Relaxed structures: amorphous C60H40 at 2.467 g/cm³

A learned potential made each cell by melting and quenching, and DFT then relaxed it at 0 K.

A cell of the glass, at a fixed density (84 C and 56 H atoms), relaxed in r2SCAN+rVV10:
140
Lattice="8.9508 0 0 0 8.9508 0 0 0 8.9508" pbc="T T T"
C 4.252 2.818 0.028
H 2.289 5.003 0.075
H 3.264 2.428 0.226
H 6.35 5.142 0.182
C 0.515 8.334 0.172
H 1.564 3.052 0.27
C 8.445 3.393 0.289
C 4.365 4.305 0.253
C 0.351 5.846 0.347
C 5.705 8.465 0.305
H 7.031 6.666 0.408
H 1.106 1.364 0.599
C 7.149 8.74 0.595
H 4.932 2.309 0.697
C 1.732 5.527 0.8
C 3.304 8.735 0.839
C 0.029 7.147 0.942
C 0.979 0.44 1.148
C 7.446 2.424 1.058
C 8.677 4.665 1.081
H 2.309 6.375 1.081
C 7.522 7.368 1.072
C 4.691 0.035 1.174
H 3.734 6.687 1.411
C 7.48 0.901 1.581
C 4.264 4.633 1.682
H 2.523 2.294 1.753
C 2.314 0.207 1.858
H 1.596 3.636 1.877
C 1.196 4.64 1.855
C 7.525 4.706 1.916
H 0.431 7.134 1.936
H 3.361 4.163 2.037
H 5.283 6.451 2.037
C 7.088 3.42 2.106
C 4.283 6.062 2.088
C 8.858 0.602 2.163
H 5.062 4.152 2.221
C 5.065 0.734 2.281
H 1.996 7.155 2.304
C 7.134 7.082 2.412
C 2.678 1.543 2.52
H 4.456 2.652 2.543
H 0.095 2.547 2.559
C 6.504 0.656 2.722
H 8.78 8.61 2.684
C 7.21 5.805 2.757
C 2.203 8.03 2.878
C 4.143 1.703 2.973
C 0.239 1.653 3.15
C 1.342 5.165 3.247
C 6.554 3.086 3.359
H 8.786 3.751 3.415
H 0.858 6.124 3.401
C 6.781 8.147 3.377
H 4.253 8.222 3.352
C 3.775 6.2 3.526
H 1.321 8.157 3.496
C 1.682 1.775 3.627
C 3.399 7.667 3.711
C 6.708 1.669 3.804
C 2.771 5.128 3.797
H 5.822 7.83 3.807
C 0.645 4.104 4.023
C 6.903 5.447 4.086
C 6.284 4.131 4.168
H 4.613 5.988 4.171
C 8.18 1.609 4.289
H 1.893 0.999 4.352
C 1.746 3.1 4.405
C 3.015 3.938 4.382
C 4.359 1.89 4.501
H 6.213 6.178 4.509
C 7.807 8.082 4.474
H 5.449 0.223 4.609
H 3.273 7.96 4.743
C 5.68 1.264 4.825
H 8.292 2.478 4.914
H 3.582 1.293 4.957
C 8.078 5.655 5.036
H 1.346 8.477 5.037
C 8.32 0.392 5.142
C 4.195 3.287 5.111
C 0.108 4.699 5.222
C 8.235 7.02 5.247
C 5.453 4.085 5.332
H 2.03 6.989 5.319
H 5.098 5.084 5.568
H 0.818 1.873 5.808
C 1.419 2.756 5.83
C 0.679 8.793 5.819
H 4.145 8.883 5.826
H 4.269 6.614 5.925
H 7.071 2.936 6.049
H 2.113 5.458 5.976
C 6.185 1.081 6.195
H 6.09 7.306 6.223
C 7.354 0.437 6.274
C 0.515 3.859 6.327
C 2.178 6.492 6.262
C 6.496 3.776 6.403
H 7.13 4.657 6.393
C 8.935 7.603 6.388
C 3.801 3.203 6.563
H 8.505 3.404 6.59
C 2.56 2.453 6.742
C 4.009 0.267 6.843
H 3.617 4.242 6.825
C 3.592 6.674 6.775
C 1.447 0.296 7.06
C 2.737 1.012 7.108
C 5.165 1.206 7.238
C 1.034 6.868 7.185
C 6.489 7.351 7.239
C 7.732 8.269 7.188
H 3.792 5.807 7.388
H 6.82 6.342 7.449
H 0.779 0.984 7.532
H 2.038 4.554 7.513
H 8.245 5.632 7.492
C 4.793 2.634 7.585
C 0.977 4.375 7.591
C 3.993 7.845 7.65
H 2.284 2.832 7.69
C 6.053 3.505 7.78
H 5.335 5.495 7.756
H 7.543 2.091 7.908
H 0.651 2.312 7.933
C 0.316 5.692 7.854
C 1.54 8.04 8.081
H 5.611 0.888 8.157
H 2.844 1.101 8.184
C 5.391 7.732 8.174
H 8.348 0.965 8.314
C 0.736 3.189 8.538
C 5.587 4.741 8.476
C 8.177 8.873 8.476
C 7.182 2.864 8.569
H 3.565 4.778 8.665
C 2.945 8.06 8.67

A cell of the glass, at a fixed density (84 C and 56 H atoms), relaxed in r2SCAN+rVV10:
140
Lattice="8.9508 0 0 0 8.9508 0 0 0 8.9508" pbc="T T T"
C 5.735 4.33 0.034
H 5.288 0.942 0.085
H 3.555 7.515 0.138
C 4.305 4.886 0.22
H 2.297 6.347 0.226
C 1.304 1.97 0.349
C 3.153 3.932 0.254
H 7.772 5.779 0.314
C 0.896 8.678 0.427
C 8.25 3.47 0.478
C 0.036 7.665 0.536
C 5.357 1.885 0.591
C 3.456 8.502 0.556
H 4.345 2.135 0.817
C 6.229 6.853 1.027
H 7.55 0.412 1.099
C 0.492 2.916 1.126
H 1.121 4.92 1.065
C 6.295 4.555 1.345
H 4.211 8.635 1.314
C 2.157 8.841 1.255
C 2.242 1.394 1.357
H 3.741 6.56 1.459
C 7.526 4.111 1.611
C 4.234 5.609 1.563
H 8.51 5.933 1.639
C 0.229 6.748 1.554
C 5.989 8.023 1.598
C 2.72 3.733 1.694
C 1.258 4.048 1.682
C 6.759 0.286 1.826
C 6.077 1.625 1.887
H 0.13 2.302 1.947
H 6.933 2.286 1.927
C 5.685 5.733 1.93
C 2.908 2.293 2.099
H 5.339 7.921 2.443
C 3.533 4.714 2.513
C 1.18 6.86 2.512
C 1.946 8.093 2.551
C 8.163 4.522 2.789
H 0.393 0.767 2.857
H 4.361 4.152 2.939
H 7.806 7.831 2.879
C 5.292 2.094 3.046
C 0.667 4.375 2.989
H 4.029 7.116 3.005
C 7.433 8.826 3.074
C 3.788 2.056 3.273
H 7.984 2.642 3.273
H 1.519 2.45 3.371
C 6.105 5.827 3.356
C 1.301 5.694 3.458
C 8.572 0.664 3.614
C 7.447 5.408 3.611
C 3.522 0.608 3.683
C 2.759 5.234 3.702
C 2.267 8.799 3.659
H 6.729 8.687 3.883
C 1.229 3.307 3.964
H 0.148 7.765 3.963
C 8.186 2.002 4.12
C 4.242 7.219 4.057
C 5.795 2.514 4.231
C 4.422 8.707 4.166
C 5.467 6.463 4.347
H 5.401 0.112 4.418
C 3.645 3.105 4.45
C 2.46 3.966 4.533
C 8.12 6.117 4.548
C 3.29 6.253 4.641
C 0.095 8.616 4.618
C 0.575 5.969 4.748
C 6.946 1.942 4.849
C 0.253 2.75 4.954
C 4.865 3.302 4.991
C 1.572 8.788 4.967
H 2.676 1.67 5.207
H 0.958 6.841 5.219
H 7.744 4.269 5.27
H 1.872 7.961 5.607
C 8.632 3.882 5.721
C 7.525 6.791 5.684
C 8.096 8.204 5.7
C 1.966 1.066 5.758
C 2.124 4.627 5.835
C 5.993 6.513 5.753
H 4.671 1.299 5.901
C 0.677 4.951 5.858
C 2.778 5.973 5.898
C 6.763 1.278 6.004
H 6.584 3.641 5.98
C 0.801 1.902 6.061
H 5.628 8.526 6.142
C 5.559 3.855 6.211
H 4.242 7.545 6.216
H 0.003 1.282 6.426
C 7.478 0.15 6.519
H 7.886 6.213 6.529
C 5.272 7.59 6.474
C 5.438 1.45 6.648
H 3.515 0.042 6.721
H 8.381 3.567 6.712
C 5.601 5.309 6.674
H 0.458 5.501 6.761
H 1 2.542 6.903
H 2.647 2.877 6.879
H 3.721 4.205 6.942
H 4.602 5.603 6.928
C 2.656 0.629 6.988
C 2.693 3.941 6.968
C 2.6 6.602 7.103
C 5.271 2.772 7.27
H 2.997 7.555 7.321
H 5.242 0.719 7.402
H 4.239 2.779 7.529
H 7.73 2.826 7.493
H 1.974 0.035 7.577
H 3.019 1.441 7.601
H 7.354 4.756 7.614
H 8.598 7.261 7.563
H 5.344 7.507 7.554
C 6.454 5.274 7.936
C 7.327 8.864 7.99
C 2.13 4.433 8.226
C 1.954 5.932 8.236
H 1.153 3.999 8.32
H 0.886 6.14 8.279
H 6.308 8.856 8.34
H 1.788 2.392 8.445
H 4.139 5.632 8.407
C 7.97 7.545 8.405
C 8.038 1.129 8.539
C 7.48 2.535 8.503
C 5.974 2.864 8.587
H 3.683 0.256 8.732
H 3.446 2.971 8.834
H 8.573 4.31 8.799
C 7.039 6.432 8.81
C 0.39 0.931 8.871

A cell of the glass, at a fixed density (84 C and 56 H atoms), relaxed in r2SCAN+rVV10:
140
Lattice="8.9508 0 0 0 8.9508 0 0 0 8.9508" pbc="T T T"
C 3.231 2.919 0.081
C 8.84 4.533 0.257
H 8.198 0.803 0.378
C 4.255 1.973 0.444
C 5.724 2.058 0.378
H 6.71 7.965 0.442
C 1.368 4.426 0.499
H 8.812 6.622 0.623
C 1.802 3.028 0.678
C 6.479 6.945 0.654
C 4.917 6.808 0.766
H 1.135 7.752 0.79
C 2.216 7.88 0.818
C 2.466 0.402 0.88
C 3.889 0.772 0.923
H 4.686 5.768 0.929
H 8.337 2.117 1.01
H 6.776 0.093 1.263
H 5.25 4.291 1.338
H 1.543 4.962 1.429
C 8.074 4.126 1.624
C 6.311 2.027 1.745
C 7.732 2.551 1.769
C 4.697 0.035 1.895
C 1.485 2.327 1.863
C 4.322 7.505 1.949
H 8.65 0.089 1.976
C 1.857 1.057 1.999
C 6.935 5.003 2.002
H 2.632 6.195 1.995
C 6.921 6.394 1.986
C 2.763 7.275 2.02
C 6.165 0.447 2.056
H 0.032 7.062 2.286
C 5.656 4.365 2.357
H 3.71 5.071 2.632
H 4.512 2.642 2.718
C 5.576 2.9 2.741
C 0.181 4.29 2.718
H 4.254 0.412 2.822
C 8.827 0.524 2.963
C 8.402 2.022 3.002
C 0.676 2.889 2.962
H 2.946 3.599 3.069
C 4.68 5.27 3.065
C 4.865 6.791 3.143
C 1.414 0.34 3.188
C 0.496 6.859 3.249
C 6.34 7.07 3.204
C 1.879 7.757 3.241
C 0.743 5.353 3.33
C 6.562 8.592 3.286
H 7.465 4.634 3.815
H 3.924 0.928 3.927
C 7.925 8.794 3.946
H 5.791 8.824 4.01
C 6.11 2.535 4.078
C 2.513 3.705 4.066
H 4.638 4.923 4.084
C 1.457 2.68 4.179
C 1.842 5.005 4.241
H 2.599 5.76 4.167
H 5.535 1.666 4.326
C 7.571 2.203 4.262
C 4.113 7.278 4.303
C 8.428 7.39 4.33
C 1.871 1.241 4.351
C 2.78 7.552 4.411
C 7.093 6.63 4.519
C 7.203 5.167 4.698
C 3.32 1.131 4.812
H 7.996 3.016 4.828
H 5.835 3.273 4.796
C 7.703 0.893 5.039
H 0.828 2.96 5.001
H 6.25 4.802 5.036
C 3.524 3.544 5.086
H 5.639 0.537 5.25
H 1.273 0.947 5.168
H 1.501 5.069 5.276
H 0.015 7.38 5.261
H 3.471 0.275 5.436
H 7.958 4.943 5.441
C 3.878 2.287 5.46
C 4.766 7.063 5.569
H 8.564 0.941 5.694
C 2.213 7.415 5.739
C 6.298 7.034 5.849
C 6.499 0.613 5.911
C 4.149 4.484 5.87
H 0.993 0.241 6.118
H 0.14 4.148 6.214
C 4.046 5.878 6.248
H 4.418 7.863 6.222
H 1.797 2.094 6.351
H 8.541 2.536 6.425
C 2.677 6.388 6.472
C 6.526 8.285 6.512
H 6.801 2.512 6.56
H 6.022 3.876 6.573
C 1.411 8.336 6.581
C 4.721 2.303 6.67
H 0.319 5.706 6.739
C 6.108 1.715 6.839
H 2.208 3.698 6.81
C 4.974 3.77 6.834
H 6.659 5.143 6.759
H 8.25 7.876 6.809
C 0.154 3.321 6.909
H 3.349 0.181 7.129
C 1.575 2.863 7.068
C 6.337 6.097 7.118
C 0.272 7.718 7.309
H 4.12 1.856 7.451
C 4.843 5.968 7.536
H 6.123 8.268 7.5
H 8.377 1.101 7.595
C 0.535 6.318 7.612
C 2.445 8.763 7.6
C 2.075 6.238 7.816
H 7.323 3.777 7.945
C 4.765 4.567 8.075
H 4.749 8.082 8.082
C 8.365 3.586 8.163
H 7.445 8.764 8.176
C 6.42 1.563 8.284
H 0.169 8.203 8.264
C 7.685 0.837 8.387
C 2.013 2.298 8.354
C 4.314 7.141 8.411
C 2.777 7.474 8.431
C 1.886 0.845 8.543
C 7.07 6.122 8.491
H 0.83 0.668 8.644
H 8.377 2.633 8.629
C 3.476 4.267 8.599
C 2.376 5.016 8.558
H 5.526 4.284 8.788
H 6.752 5.138 8.812
C 8.574 5.95 8.75

A cell of the glass, at a fixed density (84 C and 56 H atoms), relaxed in r2SCAN+rVV10:
140
Lattice="8.9508 0 0 0 8.9508 0 0 0 8.9508" pbc="T T T"
H 5.769 0.11 0.004
C 0.207 7.329 0.022
C 6.053 1.128 0.25
C 8.506 1.241 0.169
H 6.853 3.46 0.369
H 0.038 3.314 0.503
H 8.876 5.183 0.455
H 5.251 7.577 0.609
C 0.825 0.729 0.737
H 7.464 6.144 0.684
C 8.55 6.152 0.813
C 3.662 1.124 0.863
H 2.893 1.873 0.869
C 7.282 1.113 1.042
C 0.908 8.225 1.037
C 5.038 1.79 1.094
C 5.064 3.272 1.07
H 1.863 6.068 1.051
C 2.448 7.971 1.164
H 2.842 3.151 1.332
C 2.55 4.18 1.331
C 3.949 6.085 1.31
H 7.108 8.018 1.421
H 7.284 2.01 1.62
C 4.976 7.137 1.565
C 2.575 6.605 1.654
H 1.464 2.371 1.828
H 0.448 3.829 1.779
C 3.291 0.059 1.9
H 5.893 6.657 1.893
C 1.171 1.376 2.025
C 7.122 8.947 1.984
H 5.248 1.594 2.125
H 7.714 3.601 2.096
C 3.828 4.864 2.124
C 5.031 4.041 2.169
C 1.327 4.217 2.259
C 8.845 6.369 2.292
C 0.322 7.842 2.393
C 4.551 8.261 2.481
H 7.873 6.203 2.722
C 2.337 0.726 2.835
C 0.03 1.301 2.932
H 3.533 2.426 2.876
H 6.409 5.337 2.928
C 5.895 8.889 2.94
C 8.319 8.932 2.906
H 1.552 3.483 3.023
H 6.881 2.426 3.099
C 7.249 3.447 3.067
C 0.918 5.419 3.064
H 1.08 7.852 3.137
C 6.075 4.322 3.18
C 2.269 6.199 3.152
H 6.585 6.983 3.399
H 4.148 7.796 3.374
H 5.759 0.872 3.487
C 3.361 5.209 3.535
H 1.979 0.027 3.579
C 3.053 1.745 3.562
H 4.881 2.575 3.827
H 2.271 7.042 3.827
H 5.105 6.312 3.885
C 6.508 7.934 3.927
H 2.896 4.335 3.978
C 0.031 2.166 4.055
H 7.902 6.339 4.112
H 3.78 1.219 4.163
H 2.442 2.323 4.225
C 8.259 3.482 4.178
C 7.859 8.498 4.207
C 0.188 4.741 4.424
C 4.543 5.585 4.44
C 5.48 4.373 4.557
H 5.818 7.772 4.727
H 7.129 1.227 4.848
C 4.808 3.057 4.785
H 3.91 8.127 4.869
H 3.762 3.182 5.005
C 8.355 5.91 4.966
C 8.943 8.265 5.1
C 0.704 1.749 5.17
H 4.915 1.111 5.374
H 6.477 6.447 5.444
C 0.308 6.976 5.435
C 0.933 0.361 5.452
C 7.468 3.254 5.519
C 6.846 1.864 5.696
C 5.346 2.044 5.738
C 1.023 4.271 5.689
C 6.481 4.4 5.665
H 6.694 8.461 5.715
C 7.149 5.715 5.845
C 4.292 6.178 5.802
C 3.957 7.646 5.842
C 1.33 2.79 5.92
C 2 5.34 5.935
C 1.574 6.621 5.879
C 2.03 0.056 6.224
H 8.184 3.332 6.308
H 3.763 4.307 6.403
H 5.185 6.068 6.393
C 2.517 7.629 6.42
H 0.302 4.48 6.495
C 3.324 5.272 6.504
H 5.884 4.22 6.556
C 6.385 8.562 6.719
C 2.784 1.071 6.777
C 4.852 8.42 6.837
C 2.225 2.39 6.88
C 7.058 0.996 7.014
H 0.292 0.725 7.277
C 4.145 0.753 7.331
C 4.954 2.059 7.254
C 7.255 6.07 7.294
C 7.176 7.531 7.492
H 7.227 3.892 7.683
H 8.211 5.716 7.668
H 4.787 7.763 7.695
C 8.327 0.55 7.811
H 0.327 2.721 7.844
C 2.698 7.115 7.834
C 4.129 3.123 7.903
C 2.796 3.221 7.893
H 6.5 5.533 7.852
C 6.292 1.879 7.958
C 3.07 5.647 7.982
C 8.202 8.076 8.117
H 0.988 6.939 8.28
C 7.211 3.076 8.37
H 5.758 4.24 8.38
H 1.198 4.543 8.507
H 5.067 6.152 8.455
C 3.522 0.382 8.573
C 8.607 2.662 8.688
C 2.262 4.423 8.664
C 4.779 4.076 8.778
C 4.271 5.531 8.848
C 2.958 8.075 8.758
H 1.552 0.958 8.918

A cell of the glass, at a fixed density (84 C and 56 H atoms), relaxed in r2SCAN+rVV10:
140
Lattice="8.9508 0 0 0 8.9508 0 0 0 8.9508" pbc="T T T"
C 3.639 6.787 0.023
H 3.629 1.185 0.065
C 7.641 2.483 0.165
C 1.603 4.959 0.302
C 3.98 5.403 0.269
H 7.084 1.595 0.403
H 5.412 0.809 0.771
C 8.312 7.394 0.839
C 0.877 1.605 0.863
H 4.622 8.361 0.867
C 1.705 0.402 1.007
C 5.18 2.956 0.978
C 0.945 4.095 1.104
C 6.851 7.381 1.054
H 4.195 3.349 1.159
H 8.326 5.33 1.289
H 7.458 0.591 1.546
C 5.053 1.523 1.481
C 1.469 2.816 1.524
C 7.602 3.298 1.525
C 5.801 5.153 1.453
H 6.508 8.286 1.522
H 2.561 0.654 1.62
H 4.01 1.298 1.638
H 1.149 8.66 1.632
H 2.526 2.715 1.705
C 6.156 3.748 1.816
C 8.652 4.433 1.764
C 4.371 5.499 1.757
H 4.312 6.545 2.036
C 0.092 7.495 2.038
H 2.011 5.723 2.104
C 6.579 6.278 2.057
H 0.949 6.858 2.113
C 0.487 1.949 2.256
H 7.514 5.933 2.41
H 3.208 8.201 2.434
C 7.233 1 2.515
C 8.024 2.314 2.577
H 3.475 3.762 2.615
C 5.771 1.192 2.709
C 3.685 4.796 2.837
H 0.928 1.218 2.908
H 5.937 3.589 2.86
C 2.386 5.51 3.085
H 5.46 7.767 3.087
H 3.475 2.073 3.164
C 8.639 8.062 3.227
C 0.025 4.811 3.292
H 8.89 5.888 3.304
C 5.987 6.854 3.337
H 1.734 3.577 3.374
C 7.777 0.118 3.525
C 3.158 8.053 3.518
C 1.443 4.534 3.769
H 4.185 7.964 3.83
C 5.183 1.092 3.924
C 7.701 2.846 3.934
C 2.476 6.764 3.882
H 6.827 7.206 3.912
C 4.528 4.872 4.02
C 3.714 1.525 4.075
H 0.905 2.413 4.14
H 6.661 2.641 4.054
H 7.021 4.838 4.078
H 0.074 7.57 4.089
C 2.693 0.362 4.175
C 7.939 4.279 4.201
H 1.467 6.97 4.179
C 5.337 5.906 4.256
H 8.157 2.241 4.671
H 5.508 3.26 4.735
H 2.964 6.473 4.791
C 7.34 0.333 4.858
C 1.556 0.6 4.882
C 4.577 3.759 4.981
C 6.03 0.789 5.07
C 1.202 2.018 5.086
C 3.642 2.596 5.201
H 8.245 4.393 5.229
H 5.792 5.937 5.229
C 1.804 4.398 5.274
H 2.721 4.963 5.347
H 8.778 6.342 5.323
C 2.211 2.979 5.638
H 0.35 2.057 5.743
C 0.707 8.635 5.657
H 3.915 8.781 5.702
C 8.284 8.758 5.843
H 6.876 3.105 5.912
H 4.707 7.322 6.054
H 6.795 7.414 6.09
H 7.08 5.504 6.166
C 1.363 7.469 6.203
C 4.776 4.344 6.331
C 0.394 6.32 6.262
H 2.521 0.79 6.367
C 5.652 1.387 6.4
H 5.8 4.612 6.404
C 0.979 4.953 6.443
H 4.174 5.235 6.442
C 3.94 7.991 6.435
C 4.258 2.059 6.511
C 2.661 7.243 6.479
H 7.71 1.783 6.62
C 6.809 2.38 6.704
H 2.851 6.215 6.739
C 7.545 7.859 6.759
C 2.98 1.419 7.093
C 2.158 2.69 7.191
C 0.151 3.957 7.196
H 1.774 5.128 7.158
C 7.267 5.597 7.233
H 5.296 6.274 7.215
C 8.312 6.662 7.311
C 4.45 3.329 7.386
C 5.639 0.469 7.567
C 0.747 2.847 7.648
C 4.371 8.652 7.742
C 7.811 4.357 7.792
C 3.099 3.579 7.903
C 6.765 8.478 7.873
C 6.89 3.168 8.008
C 6.036 6.046 7.962
H 1.263 8.768 8.022
H 8.79 1.011 8.081
C 3.267 0.565 8.216
H 5.634 1.187 8.366
H 7.486 0.033 8.507
C 5.491 3.522 8.51
C 0.039 1.943 8.621
C 8.905 6.834 8.696
C 6.126 7.349 8.711
C 2.098 8.695 8.715
C 2.9 4.529 8.797
H 8.058 4.693 8.79
C 5.423 5.034 8.878
C 1.298 6.332 8.948
C 2.359 7.238 8.915
C 4.696 7.762 8.91

A cell of the glass, at a fixed density (84 C and 56 H atoms), relaxed in r2SCAN+rVV10:
140
Lattice="8.9508 0 0 0 8.9508 0 0 0 8.9508" pbc="T T T"
C 5.883 6.464 0.21
C 2.842 2.387 0.275
H 8.849 3.645 0.262
H 0.766 8.209 0.3
C 1.538 7.455 0.407
C 1.987 1.143 0.47
C 0.502 1.33 0.545
C 6.068 4.978 0.489
C 0.888 6.11 0.52
C 6.724 1.611 0.577
C 2.044 5.139 0.641
H 5.1 4.522 0.662
C 5.301 1.948 0.79
H 7.191 2.568 0.838
H 5.023 0.146 1.169
H 2.752 5.739 1.157
C 3.95 7.269 1.224
C 7.449 8.134 1.266
C 6.184 7.299 1.441
C 2.849 3.129 1.496
H 0.842 3.564 1.483
C 2.536 7.811 1.519
C 2.537 0.381 1.65
C 7.346 0.694 1.655
C 8.778 1.091 1.665
C 1.777 4.083 1.658
C 5.003 8.181 1.718
H 4.131 5.147 1.831
C 0.05 6.158 1.845
H 3.525 0.732 1.887
C 6.6 4.913 1.924
H 0.373 8.165 2.085
C 5.159 2.428 2.181
C 8.06 5.029 2.2
C 4.348 6.132 2.206
C 8.446 7.543 2.186
C 3.848 3.069 2.325
C 5.888 6.203 2.423
H 1.981 0.668 2.525
H 0.33 0.907 2.589
C 6.116 3.594 2.774
H 4.877 8.381 2.76
C 1.118 6.135 2.887
C 2.225 7.197 2.907
C 6.737 0.759 3.026
H 1.24 2.232 2.993
C 1.686 4.786 2.982
C 5.549 1.407 3.219
C 8.391 4.111 3.153
C 3.461 6.376 3.399
H 6.138 6.518 3.411
C 7.418 3.189 3.532
C 3.729 3.732 3.607
C 7.947 7.681 3.581
C 0.75 4.047 3.82
C 5.173 4.025 3.791
C 2.927 4.997 3.757
H 0.607 6.252 3.825
H 0.787 8.553 3.77
C 1.269 2.666 3.983
C 1.765 8.162 3.996
C 7.151 8.714 3.996
H 4.943 7.714 4.208
C 2.748 2.721 4.334
H 6.666 5.313 4.325
H 8.149 6.884 4.275
H 8.94 0.982 4.424
C 4.846 1.199 4.399
C 3.44 1.446 4.594
C 4.169 7.052 4.564
C 5.735 4.939 4.718
C 2.647 0.197 4.814
C 0.22 1.952 4.844
H 0.711 4.526 4.803
H 2.59 4.976 4.788
C 7.815 2.681 4.949
H 1.708 6.268 5.174
H 7.142 1.916 5.293
C 4.797 5.923 5.319
C 1.788 7.333 5.289
C 6.635 8.883 5.353
H 1.908 0.513 5.545
C 5.428 0.593 5.504
H 8.102 4.752 5.528
H 3.989 5.255 5.524
H 7.065 6.47 5.452
C 3.212 7.886 5.453
C 3.308 2.589 5.645
H 4.217 3.145 5.666
H 8.884 8.243 5.736
H 0.566 1.742 5.844
H 5.754 3.057 5.77
C 6.134 4.072 5.875
C 7.608 3.885 5.961
C 0.745 7.761 6.268
H 2.884 5.255 6.415
H 1.023 3.231 6.46
C 6.821 6.768 6.456
C 7.077 8.212 6.535
C 5.349 6.172 6.671
C 4.716 0.352 6.822
H 0.326 6.906 6.794
C 3.713 8.123 6.809
H 2.211 1.49 7.02
C 2.991 2.251 6.99
H 1.06 8.47 7.028
H 5.06 2.344 7.112
C 5.549 4.708 7.08
H 7.495 6.213 7.079
H 4.563 4.289 7.207
H 1.081 4.7 7.288
H 0.324 1.319 7.394
H 6.816 1.842 7.362
C 2.963 5.764 7.361
H 2.038 6.311 7.395
C 4.137 6.777 7.431
H 2.869 8.48 7.398
H 5.496 0.031 7.483
C 4.291 1.663 7.465
C 1.115 3.629 7.461
C 7.801 4.057 7.512
H 8.259 5.04 7.564
C 7.344 8.789 7.796
C 2.475 3.275 7.999
C 7.302 1.279 8.151
C 8.744 1.745 8.243
C 8.84 3.259 8.196
C 6.441 4.207 8.179
H 6.063 3.218 8.339
C 2.935 4.691 8.422
H 6.542 6.689 8.373
H 2.139 0.544 8.524
H 8.128 7.019 8.527
H 2.101 7.518 8.45
H 0.275 5.876 8.608
H 4.932 8.115 8.637
C 4.587 7.096 8.799
C 7.796 7.994 8.797
C 4.248 1.904 8.918
H 3.912 4.614 8.865
